Relaxed structures: Im-3m Li(110) on I4/mcm TiSb2(110)

13 cells of Li(110) on 4 of TiSb2(110), with [1-13] along [001]; the film is strained by +1.1% and −2.5% in the plane and +0.6% along its normal. The learned potential PET-MAD placed the film on the substrate, for up to three pairs of terminations. DFT then relaxed up to 6 Å on each side of the interface, with the rest of the substrate held and the rest of the film rigid, and the same atoms of each slab alone.

The interface (Li65Sb48Ti24), relaxed in r2SCAN+rVV10:
137
Lattice="3.0215 4.9327 0 -16.1054 9.8653 0 0 0 38.4" pbc="T T F"
Sb -0.728 0.448 7.184
Sb -3.313 2.032 7.186
Sb -8.78 5.381 7.184
Sb -3.243 5.381 7.184
Sb -11.365 6.965 7.186
Sb -5.828 6.965 7.186
Sb -11.296 10.313 7.184
Sb -13.881 11.897 7.186
Sb -6.031 3.709 8.475
Sb -0.494 3.709 8.475
Sb -14.083 8.642 8.475
Sb -8.546 8.642 8.475
Ti 0.753 1.233 9.561
Ti -3.27 3.698 9.561
Ti -7.299 6.166 9.561
Ti -1.762 6.166 9.561
Ti -11.322 8.631 9.561
Ti -5.785 8.631 9.561
Ti -9.815 11.098 9.561
Ti -13.838 13.563 9.561
Sb -2.012 1.234 10.402
Sb -10.065 6.167 10.402
Sb -4.528 6.167 10.402
Sb -12.581 11.099 10.402
Sb -4.816 2.95 11.889
Sb 0.721 2.95 11.889
Sb -7.263 4.449 11.889
Sb -1.725 4.449 11.889
Sb -12.869 7.883 11.889
Sb -7.332 7.883 11.889
Sb -15.315 9.381 11.889
Sb -9.778 9.381 11.889
Sb -2.013 1.233 13.323
Sb -10.066 6.166 13.323
Sb -4.529 6.166 13.323
Sb -12.581 11.098 13.323
Ti 0.755 1.233 14.25
Ti -3.271 3.699 14.25
Ti 2.266 3.699 14.25
Ti -7.297 6.166 14.25
Ti -1.76 6.166 14.25
Ti -11.324 8.632 14.25
Ti -5.787 8.632 14.25
Ti -9.813 11.098 14.25
Sb -14.091 8.633 15.132
Sb -0.505 3.694 15.156
Sb -8.553 8.638 15.162
Sb -3.019 8.628 15.167
Sb -3.315 5.409 16.593
Sb 2.217 5.42 16.575
Sb -11.279 6.919 16.589
Sb -5.753 6.912 16.597
Sb -0.212 6.909 16.606
Sb -11.37 10.354 16.591
Sb -5.828 10.352 16.605
Sb -13.79 11.845 16.577
Sb -14.093 8.637 18.039
Sb -0.486 3.706 18.099
Sb -8.584 8.625 18.116
Sb -3.018 8.628 18.125
Ti -15.348 11.077 18.83
Ti -13.83 13.55 18.841
Ti -3.265 3.669 18.905
Ti -1.785 6.132 18.884
Ti -7.291 6.177 18.889
Ti -5.798 8.64 18.902
Ti -11.34 8.664 18.873
Ti -9.812 11.139 18.855
Sb -4.523 6.156 19.999
Sb -7.189 11.065 20.127
Sb -1.83 1.204 20.172
Sb -12.673 11.157 20.324
Li -11.072 13.564 20.698
Li -0.561 3.796 20.857
Li -8.551 8.481 20.88
Li -3.017 8.62 20.912
Li -10.313 10.636 21.631
Li 2.194 4.122 21.741
Li -8.228 5.325 21.677
Li -0.89 6.872 21.655
Li -15.123 11.29 21.674
Li -3.13 4.823 21.809
Li -5.995 7.372 21.807
Li -11.417 7.899 21.761
Li -12.101 12.29 22.995
Li -13.109 9.892 23.117
Li -1.465 1.766 23.26
Li -7.697 10.382 23.27
Li -5.907 5.244 23.916
Li -3.215 6.93 23.887
Li -0.853 4.904 24.017
Li -8.261 7.233 24.023
Li -10.384 9.214 24.239
Li 1.248 2.884 24.26
Li -3.61 3.431 24.308
Li -5.527 8.727 24.308
Li -9.725 12.274 24.341
Li -15.604 9.73 24.358
Li -1.208 3.22 26.537
Li 1.426 4.738 26.537
Li -3.453 5.118 26.537
Li -8.332 5.497 26.537
Li -0.82 6.635 26.537
Li -5.699 7.015 26.537
Li -10.577 7.394 26.537
Li -3.065 8.533 26.537
Li -7.944 8.912 26.537
Li -12.822 9.291 26.537
Li -10.189 10.809 26.537
Li -15.068 11.189 26.537
Li -12.434 12.706 26.537
Li -1.405 1.517 28.962
Li 1.228 3.035 28.962
Li -3.65 3.414 28.962
Li -1.017 4.932 28.962
Li -5.896 5.311 28.962
Li -3.262 6.829 28.962
Li -8.141 7.208 28.962
Li -5.508 8.726 28.962
Li -10.386 9.106 28.962
Li -15.265 9.485 28.962
Li -7.753 10.623 28.962
Li -12.632 11.003 28.962
Li -9.998 12.521 28.962
Li -1.222 3.229 31.333
Li 1.411 4.747 31.333
Li -3.467 5.126 31.333
Li -8.346 5.505 31.333
Li -0.834 6.644 31.333
Li -5.713 7.023 31.333
Li -10.591 7.403 31.333
Li -3.079 8.541 31.333
Li -7.958 8.92 31.333
Li -12.837 9.3 31.333
Li -10.203 10.818 31.333
Li -15.082 11.197 31.333
Li -12.449 12.715 31.333

The strained slab of Im-3m Li(110) alone (Li65), relaxed in r2SCAN+rVV10:
65
Lattice="3.0215 4.9327 0 -16.1054 9.8653 0 0 0 23.04" pbc="T T F"
Li -1.318 3.24 6.746
Li 1.322 4.748 6.695
Li -8.073 8.922 6.75
Li -10.31 10.822 6.749
Li -3.578 5.125 6.771
Li -8.457 5.501 6.755
Li -0.936 6.648 6.774
Li -5.828 7.017 6.752
Li -10.698 7.404 6.764
Li -3.189 8.542 6.757
Li -12.941 9.296 6.754
Li -15.178 11.199 6.752
Li -12.546 12.71 6.771
Li -1.445 1.492 9.115
Li 1.203 3.025 9.116
Li -3.675 3.401 9.139
Li -1.052 4.909 9.129
Li -5.919 5.291 9.129
Li -3.287 6.814 9.133
Li -8.159 7.195 9.127
Li -5.535 8.709 9.123
Li -10.409 9.099 9.126
Li -15.288 9.47 9.127
Li -7.772 10.605 9.129
Li -12.655 10.981 9.13
Li -10.016 12.505 9.128
Li -1.197 3.2 11.549
Li 1.437 4.718 11.549
Li -3.442 5.097 11.549
Li -8.321 5.476 11.549
Li -0.809 6.615 11.549
Li -5.688 6.994 11.549
Li -10.566 7.374 11.549
Li -3.054 8.512 11.549
Li -7.933 8.891 11.549
Li -12.812 9.271 11.549
Li -10.178 10.789 11.549
Li -15.057 11.168 11.549
Li -12.423 12.686 11.549
Li -1.394 1.496 13.974
Li 1.239 3.014 13.974
Li -3.639 3.394 13.974
Li -1.006 4.911 13.974
Li -5.885 5.291 13.974
Li -3.251 6.808 13.974
Li -8.13 7.188 13.974
Li -5.497 8.706 13.974
Li -10.375 9.085 13.974
Li -15.254 9.465 13.974
Li -7.742 10.603 13.974
Li -12.621 10.982 13.974
Li -9.987 12.5 13.974
Li -1.211 3.208 16.345
Li 1.422 4.726 16.345
Li -3.456 5.105 16.345
Li -8.335 5.485 16.345
Li -0.823 6.623 16.345
Li -5.702 7.003 16.345
Li -10.58 7.382 16.345
Li -3.068 8.52 16.345
Li -7.947 8.9 16.345
Li -12.826 9.279 16.345
Li -10.192 10.797 16.345
Li -15.071 11.176 16.345
Li -12.438 12.694 16.345

The interface (Li65Sb48Ti24), relaxed in r2SCAN+rVV10:
137
Lattice="3.0215 4.9327 0 -16.1054 9.8653 0 0 0 38.4" pbc="T T F"
Sb -4.534 6.162 7.015
Sb 1.003 6.162 7.015
Sb -12.587 11.095 7.015
Sb -7.05 11.095 7.015
Ti 0.752 1.236 8.045
Ti -3.271 3.7 8.043
Ti 2.267 3.7 8.043
Ti -7.301 6.169 8.045
Ti -1.763 6.169 8.045
Ti -11.323 8.633 8.043
Ti -5.786 8.633 8.043
Ti -9.816 11.101 8.045
Sb -6.038 3.705 8.545
Sb -0.501 3.705 8.545
Sb -14.091 8.638 8.545
Sb -8.554 8.638 8.545
Sb -0.799 0.496 10.314
Sb -3.225 1.982 10.313
Sb -8.852 5.428 10.314
Sb -3.315 5.428 10.314
Sb -11.278 6.915 10.313
Sb -5.741 6.915 10.313
Sb -11.367 10.361 10.314
Sb -13.793 11.847 10.313
Sb -6.039 3.702 11.693
Sb -0.501 3.702 11.693
Sb -14.091 8.635 11.693
Sb -8.554 8.635 11.693
Ti 0.755 1.233 12.635
Ti -3.271 3.699 12.635
Ti 2.266 3.699 12.635
Ti -7.297 6.166 12.635
Ti -1.76 6.166 12.635
Ti -11.324 8.632 12.635
Ti -5.787 8.632 12.635
Ti -9.813 11.098 12.635
Sb -2.013 1.233 13.562
Sb -10.066 6.166 13.562
Sb -4.529 6.166 13.562
Sb -12.581 11.098 13.562
Sb 0.702 2.935 14.994
Sb -7.243 4.471 14.997
Sb -1.715 4.456 14.999
Sb -7.344 7.874 14.998
Sb -1.816 7.859 14.997
Sb -15.308 9.38 14.996
Sb -9.761 9.396 14.994
Sb -9.858 12.815 14.995
Sb 0.985 6.131 16.442
Sb -10.046 6.198 16.442
Sb -4.531 6.164 16.449
Sb -12.583 11.098 16.435
Ti 0.724 1.192 17.325
Ti -3.284 3.665 17.271
Ti -11.308 8.68 17.295
Ti -5.778 8.662 17.27
Ti -9.785 11.138 17.327
Ti -13.859 13.515 17.297
Ti -1.778 6.132 17.377
Ti -7.285 6.195 17.377
Sb -0.507 3.658 18.511
Sb -3.02 8.63 18.487
Sb -8.553 8.673 18.502
Sb -11.073 13.564 18.532
Sb -3.253 2.05 19.639
Sb -3.4 5.17 19.623
Sb 2.148 5.211 19.589
Sb -11.203 7.12 19.589
Sb -5.667 7.149 19.62
Sb -5.813 10.268 19.642
Sb -11.267 10.447 19.62
Sb -13.899 11.743 19.618
Li -1.026 4.97 21.347
Li -8.053 7.378 21.321
Li -5.978 5.196 21.392
Li -3.09 7.158 21.356
Li -15.042 9.733 21.489
Li -10.143 12.495 21.456
Li -1.299 1.797 21.772
Li 1.426 3.406 21.782
Li -10.501 8.927 21.792
Li -7.769 10.552 21.785
Li -3.563 3.61 21.946
Li -5.513 8.71 21.947
Li -12.584 11.102 21.972
Li -1.079 3.434 24.209
Li -3.364 5.323 24.203
Li -8.348 5.617 24.171
Li -0.717 6.728 24.181
Li -5.698 7.018 24.216
Li -3.023 8.634 24.168
Li -7.985 8.901 24.208
Li -12.825 9.294 24.223
Li -10.202 10.873 24.19
Li -14.967 11.339 24.198
Li -12.352 12.912 24.225
Li 1.533 4.92 24.278
Li -10.598 7.426 24.288
Li -1.357 1.617 26.684
Li 1.277 3.135 26.684
Li -3.602 3.514 26.684
Li -0.968 5.032 26.684
Li -5.847 5.411 26.684
Li -3.214 6.929 26.684
Li -8.092 7.308 26.684
Li -5.459 8.826 26.684
Li -10.338 9.206 26.684
Li -15.217 9.585 26.684
Li -7.704 10.723 26.684
Li -12.583 11.103 26.684
Li -9.95 12.62 26.684
Li -1.166 3.328 29.11
Li -6.045 3.708 29.11
Li 1.468 4.846 29.11
Li -3.411 5.225 29.11
Li -8.29 5.605 29.11
Li -0.778 6.743 29.11
Li -5.656 7.123 29.11
Li -10.535 7.502 29.11
Li -7.902 9.02 29.11
Li -12.78 9.399 29.11
Li -10.147 10.917 29.11
Li -15.026 11.296 29.11
Li -12.392 12.814 29.11
Li -1.371 1.625 31.48
Li 1.263 3.143 31.48
Li -3.616 3.522 31.48
Li -0.983 5.04 31.48
Li -5.861 5.42 31.48
Li -3.228 6.937 31.48
Li -8.107 7.317 31.48
Li -5.473 8.835 31.48
Li -10.352 9.214 31.48
Li -15.231 9.593 31.48
Li -7.718 10.732 31.48
Li -12.597 11.111 31.48
Li -9.964 12.629 31.48
